Relaxed structures from a DFT study of Y in place of Hf at the 180° domain wall on (010) in polar orthorhombic (Pca21) HfO2

They can include metastable forms and reference structures, such as a clean host or a free molecule. Learned potentials proposed many of the starting structures, and made any amorphous part.

The defect with the wall at one place (Hf55O112Y, charge -1), relaxed in r2SCAN+rVV10:
168
Lattice="5.013 5.2835 0 -5.013 5.2835 0 0.0002 0.0002 35.412" pbc="T T T"
O -1.282 1.382 0.241
O -3.788 6.54 0.241
O 1.225 6.54 0.24
O -1.281 6.666 0.24
Hf 0.011 2.821 1.17
Hf -2.495 5.101 1.17
Hf 2.518 5.101 1.17
Hf 0.011 8.105 1.17
O -3.14 3.32 2.154
O 1.873 3.32 2.154
O -0.634 4.603 2.154
O -0.634 9.886 2.154
O -0.618 1.962 2.916
O -3.124 5.961 2.917
O 1.888 5.961 2.917
O -0.618 7.245 2.917
Hf 0.042 0.175 3.877
Hf 0.042 5.459 3.877
Hf -2.464 7.748 3.877
Hf 2.549 7.748 3.877
O -1.215 3.873 4.855
O -3.721 4.05 4.855
O 1.291 4.05 4.855
O -1.215 9.157 4.855
O 1.294 1.409 5.262
O -1.212 6.515 5.262
O 3.801 6.515 5.262
O 1.294 6.692 5.262
Hf 0.044 2.818 6.232
Hf -2.462 5.106 6.232
Hf 2.551 5.106 6.232
Hf 0.044 8.101 6.232
O -3.121 3.321 7.2
O 1.892 3.321 7.2
O -0.614 4.604 7.2
O -0.614 9.887 7.2
O -0.624 1.963 7.963
O -3.131 5.962 7.963
O 1.882 5.962 7.963
O -0.624 7.246 7.963
Hf 0.022 0.181 8.939
Hf 0.022 5.464 8.939
Hf -2.485 7.744 8.939
Hf 2.528 7.744 8.939
O 1.239 3.901 9.877
O -1.268 4.024 9.877
O 3.745 4.024 9.876
O 1.239 9.185 9.877
O 1.269 1.378 10.316
O -1.238 6.547 10.316
O 3.775 6.547 10.316
O 1.269 6.662 10.316
Hf -0.017 2.823 11.274
Hf -2.524 5.102 11.274
Hf 2.49 5.102 11.274
Hf -0.017 8.106 11.274
O -1.876 3.32 12.232
O 3.137 3.319 12.231
O 0.631 4.606 12.232
O 0.63 9.89 12.231
O 0.627 1.959 12.992
O -1.878 5.968 12.991
O 3.135 5.967 12.991
O 0.629 7.242 12.991
Hf -0.034 0.174 13.981
Hf -0.034 5.458 13.98
Hf -2.541 7.752 13.98
Hf 2.473 7.751 13.981
O 1.215 3.868 14.941
O -1.291 4.058 14.938
O 3.721 4.058 14.937
O 1.216 9.151 14.935
O -1.274 1.415 15.337
O -3.78 6.511 15.333
O 1.233 6.507 15.333
O -1.274 6.7 15.334
Hf -0.029 2.815 16.34
Hf -2.537 5.112 16.34
Hf 2.478 5.11 16.343
Hf -0.028 8.099 16.34
O -1.851 3.335 17.3
O 0.658 4.587 17.311
O -1.849 8.617 17.303
O 0.648 9.881 17.29
O 0.669 1.941 18.022
O -1.832 5.985 18.022
O 3.178 5.977 18.029
O 0.678 7.217 18.014
Hf -0.009 0.165 19.047
Hf -0.016 5.462 19.045
Hf -2.525 7.757 19.046
Hf 2.502 7.752 19.04
O 1.241 9.151 19.929
O 1.234 3.875 20.003
O -1.272 4.057 19.993
O 3.739 4.052 20.003
O -1.255 1.41 20.403
O -3.757 6.518 20.375
O 1.246 6.531 20.396
O -1.26 6.705 20.389
Hf -0.016 2.825 21.41
Hf -2.512 5.108 21.397
Hf 2.477 5.116 21.407
Hf -0.008 8.118 21.395
O -4.296 4.573 22.241
O 0.63 4.64 22.343
O -1.826 3.347 22.392
O 3.209 3.387 22.416
O 0.728 2.031 23.073
O -1.862 5.986 23.119
O 3.027 6.03 23.093
O 0.604 7.282 23.15
Y -0.031 0.138 24.088
Hf -0.025 5.46 24.105
Hf -2.524 7.757 24.134
Hf 2.47 7.754 24.125
O 1.208 3.9 25.083
O -1.278 4.06 25.104
O 3.684 3.978 25.186
O 1.26 9.096 25.195
O -1.329 1.445 25.546
O 1.209 6.493 25.498
O -1.266 6.66 25.503
O -3.745 6.599 25.585
Hf -0.028 2.812 26.463
Hf -2.543 5.112 26.476
Hf 2.47 5.111 26.475
Hf -0.045 8.079 26.485
O 3.16 3.343 27.532
O -1.838 3.36 27.515
O 0.659 4.584 27.489
O 0.644 9.874 27.498
O 0.619 1.959 28.238
O -1.865 5.98 28.217
O 3.139 5.974 28.222
O 0.648 7.225 28.218
Hf -0.053 0.174 29.178
Hf -0.048 5.453 29.176
Hf -2.563 7.749 29.187
Hf 2.466 7.753 29.176
O 1.214 3.87 30.193
O -1.289 4.06 30.197
O 3.723 4.06 30.201
O 1.217 9.148 30.189
O -1.315 1.419 30.591
O -3.822 6.504 30.595
O 1.192 6.506 30.587
O -1.312 6.698 30.587
Hf -0.052 2.814 31.542
Hf -2.558 5.108 31.541
Hf 2.454 5.112 31.542
Hf -0.051 8.097 31.538
O -1.893 3.325 32.538
O 3.119 3.324 32.538
O 0.614 4.596 32.539
O 0.615 9.878 32.538
O 0.614 1.964 33.298
O -1.892 5.959 33.297
O 3.122 5.959 33.298
O 0.615 7.246 33.296
Hf -0.031 0.18 34.248
Hf -0.031 5.464 34.248
Hf -2.538 7.743 34.247
Hf 2.475 7.742 34.248
O -1.251 3.905 35.213
O -3.758 4.018 35.213
O 1.255 4.018 35.213
O -1.251 9.188 35.212

The defect with the wall at one place (Hf55O112Y, charge -1), relaxed in r2SCAN+rVV10:
168
Lattice="5.013 5.2835 0 -5.013 5.2835 0 0.0002 0.0002 35.412" pbc="T T T"
O -1.207 1.377 0.207
O -3.714 6.545 0.207
O 1.299 6.545 0.207
O -1.207 6.66 0.207
Hf 0.079 2.822 1.165
Hf -2.428 5.101 1.165
Hf 2.586 5.101 1.165
Hf 0.079 8.105 1.165
O -3.075 3.318 2.122
O 1.938 3.318 2.123
O -0.569 4.604 2.123
O -0.568 9.889 2.122
O -0.565 1.958 2.883
O -3.073 5.965 2.882
O 1.941 5.966 2.882
O -0.567 7.241 2.882
Hf 0.096 0.172 3.872
Hf 0.096 5.457 3.872
Hf -2.411 7.749 3.872
Hf 2.603 7.751 3.872
O -1.153 3.867 4.832
O -3.658 4.056 4.828
O 1.353 4.057 4.829
O -1.154 9.149 4.826
O 1.336 1.414 5.228
O -1.171 6.506 5.224
O 3.842 6.509 5.224
O 1.336 6.699 5.225
Hf 0.091 2.814 6.231
Hf -2.416 5.109 6.234
Hf 2.599 5.111 6.231
Hf 0.091 8.098 6.231
O -3.101 3.332 7.194
O 1.913 3.334 7.191
O -0.596 4.586 7.202
O -0.585 9.88 7.181
O -0.607 1.94 7.913
O -3.116 5.976 7.92
O 1.894 5.984 7.913
O -0.616 7.216 7.905
Hf 0.071 0.164 8.939
Hf 0.078 5.461 8.937
Hf -2.439 7.751 8.932
Hf 2.587 7.756 8.937
O -1.178 9.15 9.821
O -1.172 3.874 9.895
O -3.677 4.051 9.895
O 1.334 4.056 9.884
O 1.317 1.409 10.294
O -1.184 6.53 10.287
O 3.819 6.517 10.266
O 1.323 6.704 10.28
Hf 0.078 2.824 11.302
Hf -2.414 5.115 11.298
Hf 2.574 5.107 11.289
Hf 0.07 8.117 11.287
O -0.654 9.856 12.132
O -0.567 4.639 12.234
O 1.889 3.346 12.283
O -3.145 3.385 12.307
O -0.665 2.03 12.965
O -2.964 6.028 12.985
O 1.925 5.985 13.011
O -0.541 7.282 13.041
Y 0.093 0.137 13.98
Hf 0.087 5.459 13.997
Hf -2.408 7.753 14.016
Hf 2.586 7.756 14.025
O -1.146 3.899 14.974
O 1.34 4.059 14.995
O -3.622 3.977 15.077
O -1.198 9.095 15.086
O -1.148 6.492 15.389
O -3.622 6.727 15.438
O 1.328 6.659 15.394
O -1.206 1.314 15.476
Hf 0.09 2.811 16.355
Hf -2.408 5.109 16.366
Hf 2.605 5.111 16.367
Hf 0.107 8.078 16.376
O -3.1 3.342 17.424
O 1.9 3.359 17.406
O -0.597 4.583 17.38
O -0.583 9.873 17.39
O -0.557 1.958 18.129
O -3.077 5.974 18.114
O 1.927 5.979 18.108
O -0.586 7.224 18.11
Hf 0.115 0.173 19.069
Hf 0.109 5.452 19.068
Hf 2.625 7.748 19.079
Hf -2.404 7.753 19.067
O -1.153 3.869 20.084
O -3.661 4.059 20.092
O 1.35 4.059 20.088
O -1.155 9.147 20.08
O -1.13 1.22 20.486
O -1.131 6.505 20.479
O -3.637 6.701 20.482
O 1.373 6.697 20.478
Hf 0.114 2.813 21.434
Hf -2.393 5.111 21.433
Hf 2.62 5.107 21.433
Hf 0.112 8.096 21.43
O -3.057 3.323 22.428
O 1.954 3.324 22.429
O -0.552 4.595 22.43
O -0.553 9.877 22.43
O -0.552 1.962 23.189
O -3.06 5.958 23.189
O 1.953 5.958 23.188
O -0.554 7.245 23.187
Hf 0.092 0.179 24.139
Hf 0.093 5.463 24.139
Hf -2.414 7.741 24.14
Hf 2.599 7.742 24.139
O -3.7 3.904 25.104
O 1.313 3.904 25.104
O -1.194 4.017 25.104
O -1.194 9.3 25.104
O -1.164 1.256 25.544
O -1.164 6.54 25.544
O -3.67 6.665 25.544
O 1.343 6.665 25.543
Hf 0.05 2.82 26.473
Hf -2.456 5.1 26.474
Hf 2.557 5.1 26.474
Hf 0.051 8.104 26.473
O -1.811 3.319 27.457
O -4.318 4.602 27.457
O 0.695 4.602 27.457
O -1.811 8.603 27.457
O 0.679 1.961 28.22
O -1.827 5.96 28.22
O 3.186 5.96 28.22
O 0.68 7.244 28.22
Hf 0.019 0.175 29.18
Hf 0.019 5.458 29.18
Hf -2.487 7.747 29.181
Hf 2.526 7.747 29.181
O 1.277 3.872 30.158
O -1.23 4.049 30.158
O 3.783 4.049 30.158
O 1.277 9.156 30.158
O -1.232 1.408 30.565
O -3.739 6.514 30.565
O 1.274 6.514 30.565
O -1.232 6.691 30.565
Hf 0.018 2.817 31.535
Hf -2.489 5.106 31.535
Hf 2.524 5.105 31.535
Hf 0.017 8.1 31.535
O -1.83 3.32 32.504
O -4.337 4.603 32.503
O 0.676 4.603 32.503
O -1.831 8.603 32.503
O 0.686 1.962 33.266
O -1.821 5.961 33.266
O 3.192 5.961 33.266
O 0.686 7.245 33.266
Hf 0.04 0.18 34.242
Hf 0.04 5.463 34.242
Hf -2.467 7.743 34.242
Hf 2.546 7.743 34.242
O -1.177 3.9 35.18
O -3.683 4.023 35.179
O 1.33 4.023 35.18
O -1.177 9.184 35.18

The defect with the wall at one place (Hf55O112Y, charge -1), relaxed in r2SCAN+rVV10:
168
Lattice="5.013 5.2835 0 -5.013 5.2835 0 0.0002 0.0002 35.412" pbc="T T T"
O -1.271 1.379 0.226
O -3.777 6.541 0.226
O 1.236 6.541 0.226
O -1.271 6.663 0.226
Hf 0.02 2.821 1.169
Hf -2.487 5.099 1.169
Hf 2.526 5.099 1.169
Hf 0.02 8.104 1.169
O -3.13 3.317 2.139
O 1.883 3.317 2.139
O -0.624 4.604 2.139
O -0.624 9.887 2.139
O -0.614 1.958 2.901
O -3.12 5.962 2.901
O 1.893 5.962 2.901
O -0.614 7.242 2.901
Hf 0.048 0.173 3.876
Hf 0.048 5.457 3.876
Hf -2.459 7.747 3.876
Hf 2.554 7.748 3.876
O -1.204 3.871 4.839
O -3.71 4.05 4.839
O 1.302 4.05 4.84
O -1.204 9.155 4.839
O 1.296 1.407 5.247
O -1.211 6.514 5.247
O 3.802 6.515 5.247
O 1.296 6.69 5.247
Hf 0.05 2.817 6.23
Hf -2.456 5.104 6.231
Hf 2.557 5.104 6.231
Hf 0.051 8.1 6.231
O -3.113 3.316 7.184
O 1.899 3.317 7.186
O -0.607 4.604 7.185
O -0.607 9.888 7.185
O -0.623 1.959 7.949
O -3.13 5.962 7.948
O 1.883 5.962 7.947
O -0.624 7.242 7.947
Hf 0.024 0.179 8.938
Hf 0.024 5.463 8.937
Hf -2.482 7.744 8.938
Hf 2.531 7.743 8.938
O 1.24 3.899 9.864
O -1.267 4.025 9.861
O 3.745 4.024 9.859
O 1.24 9.181 9.858
O 1.27 1.376 10.301
O -1.237 6.547 10.301
O 3.776 6.547 10.304
O 1.27 6.658 10.301
Hf -0.014 2.823 11.272
Hf -2.522 5.101 11.272
Hf 2.493 5.099 11.275
Hf -0.013 8.107 11.272
O -1.877 3.314 12.211
O 3.138 3.313 12.214
O 0.632 4.605 12.221
O 0.623 9.898 12.202
O 0.633 1.958 12.98
O -1.867 5.965 12.98
O 3.143 5.957 12.987
O 0.642 7.233 12.972
Hf -0.014 0.168 13.983
Hf -0.022 5.465 13.981
Hf 2.495 7.747 13.976
Hf -2.53 7.751 13.982
O 1.234 3.883 14.93
O -1.272 4.045 14.921
O 3.739 4.04 14.929
O 1.242 9.161 14.857
O -1.257 1.401 15.343
O -3.758 6.525 15.315
O 1.244 6.537 15.334
O -1.262 6.696 15.328
Hf -0.016 2.824 16.342
Hf -2.513 5.104 16.328
Hf 2.476 5.114 16.338
Hf -0.009 8.117 16.326
O -4.304 4.576 17.167
O -1.835 3.342 17.32
O 3.199 3.38 17.341
O 0.621 4.641 17.27
O 0.718 2.036 18.011
O 3.019 6.022 18.031
O -1.871 5.98 18.056
O 0.596 7.285 18.085
Y -0.028 0.138 19.022
Hf -0.025 5.46 19.038
Hf -2.525 7.756 19.065
Hf 2.47 7.751 19.058
O 1.21 3.901 20.015
O -1.277 4.056 20.035
O 3.686 3.974 20.117
O 1.262 9.096 20.128
O 1.212 6.494 20.431
O -1.263 6.657 20.436
O -1.327 1.442 20.48
O -3.742 6.599 20.519
Hf -0.026 2.81 21.397
Hf -2.541 5.111 21.408
Hf 2.472 5.11 21.407
Hf -0.043 8.077 21.417
O -1.834 3.361 22.449
O 0.664 4.581 22.423
O 0.649 9.872 22.432
O 3.166 3.343 22.467
O -1.863 5.98 23.148
O 0.62 1.958 23.169
O 3.14 5.974 23.154
O 0.65 7.224 23.15
Hf -0.054 0.171 24.11
Hf -0.048 5.451 24.109
Hf -2.563 7.749 24.119
Hf 2.465 7.753 24.108
O 1.216 3.862 25.134
O -1.287 4.065 25.137
O 3.724 4.065 25.142
O 1.219 9.141 25.129
O -1.315 1.425 25.52
O -3.821 6.495 25.524
O 1.192 6.496 25.517
O -1.311 6.705 25.516
Hf -0.048 2.808 26.479
Hf -2.554 5.111 26.478
Hf 2.458 5.115 26.479
Hf -0.047 8.091 26.475
O -1.859 3.341 27.498
O 3.153 3.341 27.497
O 0.647 4.577 27.498
O 0.648 9.859 27.498
O 0.636 1.943 28.21
O -1.87 5.976 28.209
O 3.144 5.976 28.21
O 0.637 7.226 28.208
Hf -0.05 0.169 29.181
Hf -0.051 5.454 29.181
Hf 2.456 7.75 29.182
Hf -2.557 7.75 29.18
O 1.211 3.863 30.182
O -1.295 4.057 30.182
O 3.718 4.057 30.182
O 1.211 9.146 30.182
O -1.309 1.415 30.576
O -3.816 6.504 30.576
O 1.198 6.505 30.576
O -1.309 6.699 30.576
Hf -0.051 2.813 31.542
Hf -2.558 5.107 31.541
Hf 2.455 5.107 31.541
Hf -0.051 8.096 31.542
O -1.891 3.323 32.525
O 3.121 3.323 32.525
O 0.615 4.597 32.525
O 0.615 9.881 32.525
O 0.623 1.961 33.283
O -1.883 5.96 33.283
O 3.13 5.96 33.283
O 0.623 7.244 33.283
Hf -0.023 0.179 34.248
Hf -0.023 5.462 34.248
Hf -2.53 7.741 34.248
Hf 2.483 7.741 34.248
O -1.241 3.902 35.198
O -3.747 4.019 35.198
O 1.266 4.019 35.198
O -1.241 9.185 35.198

The defect with the wall at one place (Hf55O112Y, charge -1), relaxed in r2SCAN+rVV10:
168
Lattice="5.013 5.2835 0 -5.013 5.2835 0 0.0002 0.0002 35.412" pbc="T T T"
O -1.267 1.379 0.226
O -3.774 6.542 0.226
O 1.239 6.542 0.226
O -1.267 6.663 0.226
Hf 0.024 2.821 1.169
Hf -2.483 5.1 1.169
Hf 2.53 5.1 1.169
Hf 0.024 8.104 1.169
O -3.128 3.319 2.142
O 1.885 3.319 2.142
O -0.621 4.603 2.141
O -0.621 9.886 2.142
O -0.609 1.957 2.9
O -3.116 5.963 2.9
O 1.897 5.964 2.9
O -0.609 7.241 2.9
Hf 0.056 0.172 3.876
Hf 0.056 5.456 3.876
Hf -2.45 7.749 3.876
Hf 2.563 7.749 3.876
O -1.195 3.866 4.847
O -3.702 4.056 4.848
O 1.311 4.056 4.848
O -1.195 9.149 4.848
O 1.303 1.415 5.243
O -1.203 6.507 5.244
O 3.81 6.507 5.244
O 1.303 6.698 5.243
Hf 0.056 2.813 6.235
Hf -2.45 5.109 6.235
Hf 2.563 5.109 6.236
Hf 0.057 8.096 6.236
O -3.132 3.333 7.211
O 1.88 3.334 7.212
O -0.626 4.588 7.211
O -0.627 9.871 7.212
O -0.634 1.94 7.929
O -3.14 5.983 7.928
O 1.874 5.982 7.929
O -0.633 7.224 7.93
Hf 0.056 0.17 8.939
Hf 0.057 5.452 8.939
Hf -2.45 7.753 8.94
Hf 2.563 7.753 8.94
O -1.185 3.863 9.896
O -3.695 4.059 9.892
O 1.32 4.059 9.898
O -1.188 9.147 9.9
O 1.302 1.413 10.292
O -1.203 6.509 10.293
O 3.809 6.51 10.295
O 1.302 6.692 10.293
Hf 0.063 2.817 11.3
Hf -2.442 5.104 11.297
Hf 2.572 5.104 11.3
Hf 0.067 8.1 11.298
O -3.089 3.304 12.22
O 1.907 3.319 12.242
O -0.597 4.605 12.246
O -0.595 9.886 12.246
O -0.614 1.953 13.004
O -3.124 5.967 12.995
O 1.886 5.961 13.007
O -0.618 7.237 13
Hf 0.036 0.174 14.014
Hf 0.028 5.465 14.008
Hf -2.476 7.745 14.003
Hf 2.543 7.741 13.995
O 1.249 3.906 14.926
O -1.258 4.02 14.919
O 3.753 4.014 14.925
O 1.258 9.175 14.85
O 1.277 1.385 15.348
O 3.78 6.546 15.376
O -1.237 6.553 15.36
O 1.272 6.67 15.367
Hf -0.007 2.828 16.343
Hf -2.505 5.089 16.334
Hf 2.48 5.106 16.343
Hf -0.006 8.122 16.326
O -4.336 4.599 17.141
O -1.864 3.324 17.305
O 3.169 3.364 17.326
O 0.592 4.657 17.253
O 0.682 2.056 18.041
O -1.905 5.965 18.078
O 2.981 6.002 18.058
O 0.565 7.302 18.105
Y -0.036 0.14 19.023
Hf -0.034 5.465 19.04
Hf 2.461 7.746 19.065
Hf -2.537 7.753 19.071
O 1.204 3.909 20.015
O -1.282 4.051 20.031
O 3.68 3.97 20.113
O 1.257 9.101 20.126
O 1.204 6.498 20.436
O -1.27 6.654 20.441
O -1.332 1.439 20.485
O -3.748 6.602 20.524
Hf -0.03 2.812 21.397
Hf -2.545 5.11 21.408
Hf 2.468 5.11 21.406
Hf -0.048 8.078 21.417
O -1.841 3.361 22.447
O 0.657 4.583 22.422
O 0.642 9.874 22.43
O 3.16 3.343 22.465
O -1.868 5.979 23.149
O 0.615 1.96 23.171
O 3.135 5.973 23.155
O 0.644 7.226 23.151
Hf -0.057 0.173 24.11
Hf -0.051 5.452 24.109
Hf -2.567 7.749 24.119
Hf 2.462 7.753 24.109
O 1.213 3.864 25.133
O -1.29 4.064 25.136
O 3.722 4.065 25.14
O 1.216 9.143 25.128
O -1.317 1.426 25.52
O -3.824 6.496 25.524
O 1.19 6.498 25.516
O -1.314 6.705 25.516
Hf -0.049 2.809 26.478
Hf -2.555 5.112 26.478
Hf 2.457 5.115 26.478
Hf -0.048 8.092 26.474
O -1.861 3.342 27.497
O 3.151 3.341 27.496
O 0.646 4.577 27.497
O 0.647 9.86 27.497
O 0.635 1.944 28.21
O -1.87 5.976 28.209
O 3.144 5.976 28.21
O 0.637 7.227 28.208
Hf -0.049 0.17 29.18
Hf -0.05 5.454 29.181
Hf -2.556 7.751 29.18
Hf 2.457 7.75 29.181
O 1.212 3.864 30.182
O -1.294 4.057 30.181
O 3.719 4.057 30.181
O 1.212 9.147 30.182
O -1.308 1.415 30.576
O -3.814 6.505 30.576
O 1.199 6.506 30.576
O -1.308 6.699 30.576
Hf -0.05 2.813 31.541
Hf -2.556 5.108 31.541
Hf 2.457 5.108 31.541
Hf -0.05 8.097 31.541
O -1.89 3.323 32.525
O 3.123 3.323 32.525
O 0.617 4.598 32.525
O 0.617 9.881 32.525
O 0.626 1.961 33.283
O -1.881 5.96 33.282
O 3.132 5.96 33.283
O 0.626 7.245 33.283
Hf -0.02 0.179 34.248
Hf -0.02 5.463 34.248
Hf -2.527 7.742 34.248
Hf 2.487 7.742 34.248
O -1.237 3.902 35.199
O -3.743 4.02 35.199
O 1.27 4.02 35.199
O -1.237 9.185 35.199

The defect with the wall at one place (Hf55O112Y, charge -1), relaxed in r2SCAN+rVV10:
168
Lattice="5.013 5.2835 0 -5.013 5.2835 0 0.0002 0.0002 35.412" pbc="T T T"
O -1.213 1.379 0.222
O -3.72 6.542 0.222
O 1.293 6.542 0.222
O -1.213 6.663 0.222
Hf 0.076 2.821 1.165
Hf -2.43 5.101 1.165
Hf 2.583 5.101 1.165
Hf 0.076 8.104 1.165
O -3.077 3.319 2.137
O 1.936 3.319 2.137
O -0.57 4.603 2.137
O -0.57 9.886 2.137
O -0.56 1.959 2.896
O -3.066 5.964 2.896
O 1.947 5.964 2.896
O -0.56 7.242 2.896
Hf 0.104 0.173 3.872
Hf 0.104 5.457 3.871
Hf -2.403 7.749 3.871
Hf 2.61 7.749 3.872
O -1.149 3.867 4.843
O -3.656 4.056 4.843
O 1.357 4.056 4.843
O -1.149 9.15 4.843
O -1.157 1.224 5.239
O -1.157 6.507 5.239
O -3.664 6.699 5.239
O 1.349 6.699 5.238
Hf 0.101 2.813 6.231
Hf -2.406 5.11 6.231
Hf 2.607 5.11 6.231
Hf 0.101 8.096 6.231
O -3.092 3.337 7.208
O 1.921 3.337 7.209
O -0.587 4.586 7.21
O -0.585 9.87 7.208
O -0.592 1.94 7.923
O -3.1 5.983 7.923
O 1.914 5.984 7.923
O -0.593 7.223 7.922
Hf 0.098 0.168 8.934
Hf 0.098 5.452 8.934
Hf -2.409 7.754 8.934
Hf 2.604 7.755 8.934
O -1.147 3.859 9.901
O -3.652 4.064 9.897
O 1.36 4.065 9.898
O -1.147 9.142 9.896
O 1.341 1.419 10.287
O -1.166 6.502 10.284
O 3.847 6.504 10.283
O 1.341 6.704 10.284
Hf 0.099 2.814 11.298
Hf -2.408 5.109 11.3
Hf 2.608 5.111 11.297
Hf 0.099 8.098 11.297
O -0.577 9.881 12.248
O -3.093 3.332 12.26
O 1.922 3.333 12.256
O -0.587 4.587 12.267
O -0.599 1.94 12.978
O -3.109 5.976 12.985
O 1.901 5.985 12.978
O -0.608 7.216 12.97
Hf 0.079 0.164 14.005
Hf 0.086 5.462 14.002
Hf -2.431 7.75 13.997
Hf 2.595 7.756 14.003
O 1.342 4.052 14.941
O -1.171 9.153 14.881
O -1.163 3.877 14.957
O -3.667 4.047 14.955
O 3.829 6.524 15.334
O 1.333 6.699 15.348
O 1.328 1.402 15.362
O -1.174 6.535 15.354
Hf 2.589 5.102 16.346
Hf 0.093 2.827 16.364
Hf -2.4 5.112 16.361
Hf 0.083 8.12 16.35
O -0.618 9.875 17.175
O 1.93 3.329 17.319
O -0.534 4.65 17.28
O -3.116 3.374 17.358
O -0.63 2.049 18.048
O -2.928 6.017 18.068
O 1.944 5.966 18.084
O -0.516 7.298 18.122
Y 0.111 0.137 19.04
Hf 0.072 5.469 19.063
Hf 2.586 7.723 19.083
Hf -2.412 7.759 19.084
O 1.293 3.92 20.01
O -1.194 4.03 20.024
O 1.361 9.103 20.132
O -1.231 9.238 20.101
O -1.213 1.321 20.529
O -1.163 6.534 20.47
O 1.313 6.608 20.463
O -3.628 6.705 20.52
Hf 0.05 2.816 21.395
Hf -2.457 5.098 21.411
Hf 2.558 5.103 21.409
Hf 0.045 8.08 21.417
O -1.782 3.347 22.436
O -4.314 4.602 22.415
O 0.714 4.595 22.408
O -1.792 8.617 22.45
O 0.674 1.965 23.176
O -1.815 5.966 23.168
O 3.182 5.959 23.179
O 0.696 7.238 23.172
Hf 0.011 0.174 24.111
Hf 0.019 5.454 24.111
Hf -2.496 7.746 24.118
Hf 2.53 7.749 24.114
O 1.283 3.868 25.127
O -1.22 4.058 25.132
O 3.792 4.058 25.136
O 1.285 9.149 25.123
O -1.245 1.421 25.524
O -3.754 6.5 25.524
O 1.261 6.502 25.522
O -1.244 6.701 25.52
Hf 0.02 2.81 26.475
Hf -2.487 5.112 26.474
Hf 2.526 5.113 26.475
Hf 0.021 8.093 26.472
O -1.797 3.341 27.493
O -4.302 4.579 27.492
O 0.71 4.579 27.493
O -1.798 8.623 27.493
O 0.697 1.945 28.209
O -1.809 5.975 28.209
O 3.205 5.975 28.209
O 0.698 7.229 28.208
Hf 0.013 0.17 29.177
Hf 0.013 5.455 29.178
Hf -2.494 7.751 29.178
Hf 2.519 7.751 29.178
O 1.274 3.865 30.178
O -1.233 4.056 30.177
O 3.781 4.056 30.177
O 1.274 9.148 30.178
O -1.246 1.414 30.574
O -3.752 6.507 30.574
O 1.261 6.507 30.574
O -1.246 6.697 30.574
Hf 0.01 2.814 31.537
Hf -2.496 5.108 31.537
Hf 2.517 5.108 31.537
Hf 0.01 8.098 31.537
O -1.832 3.323 32.52
O -4.339 4.599 32.52
O 0.674 4.599 32.52
O -1.832 8.606 32.52
O 0.681 1.962 33.279
O -1.826 5.96 33.28
O 3.187 5.96 33.279
O 0.681 7.246 33.28
Hf 0.035 0.18 34.243
Hf 0.035 5.463 34.243
Hf -2.472 7.742 34.243
Hf 2.541 7.742 34.243
O -1.184 3.902 35.194
O -3.69 4.02 35.194
O 1.323 4.02 35.194
O -1.184 9.186 35.194
